Relaxed structures: Fm-3m CdF2(111) on Fm-3m Ar(111)

1 cell of CdF2(111) on 1 of Ar(111), with [1-10] along [10-1]; the film is strained by −3.8% and −3.8% in the plane and +5.5% along its normal. The learned potential PET-MAD placed the film on the substrate, for up to three pairs of terminations. DFT then relaxed up to 6 Å on each side of the interface, with the rest of the substrate held and the rest of the film rigid, and the same atoms of each slab alone.

The interface (7 Ar, 6 Cd and 12 F atoms), relaxed in r2SCAN+rVV10:
25
Lattice="3.6603 0 0 -1.8302 3.1699 0 0 0 53.76" pbc="T T F"
Ar 1.796 3.157 7.113
Ar 1.788 1.038 10.201
Ar 0 2.113 13.341
Ar 0 0 16.33
Ar 1.83 1.057 19.318
Ar -0.043 2.083 22.474
Ar 1.775 3.11 25.667
F 1.816 0.94 28.494
Cd 1.816 3.053 29.367
F -0.014 1.996 30.218
F 1.815 3.052 31.794
Cd -0.015 1.996 32.644
F 1.815 0.94 33.493
F -0.015 1.996 35.066
Cd 1.815 0.939 35.91
F 1.815 3.053 36.755
F 1.815 0.939 38.343
Cd 1.815 3.053 39.187
F -0.015 1.996 40.032
F 1.812 3.05 41.607
Cd -0.017 1.995 42.456
F 1.816 0.941 43.288
F -0.016 1.993 44.859
Cd 1.814 0.936 45.725
F 1.812 3.05 46.594

The strained slab of Fm-3m CdF2(111) alone (6 Cd and 12 F atoms), relaxed in r2SCAN+rVV10:
18
Lattice="3.6603 0 0 -1.8302 3.1699 0 0 0 32" pbc="T T F"
F 1.809 0.944 6.966
Cd 1.809 3.057 7.837
F -0.021 1.999 8.682
F 1.808 3.056 10.252
Cd -0.023 1.999 11.101
F 1.806 0.942 11.944
F -0.022 1.997 13.514
Cd 1.808 0.941 14.359
F 1.808 3.054 15.203
F 1.808 0.941 16.791
Cd 1.808 3.054 17.636
F -0.022 1.998 18.48
F 1.806 3.051 20.055
Cd -0.023 1.997 20.905
F 1.81 0.942 21.736
F -0.022 1.994 23.307
Cd 1.808 0.937 24.173
F 1.806 3.051 25.043
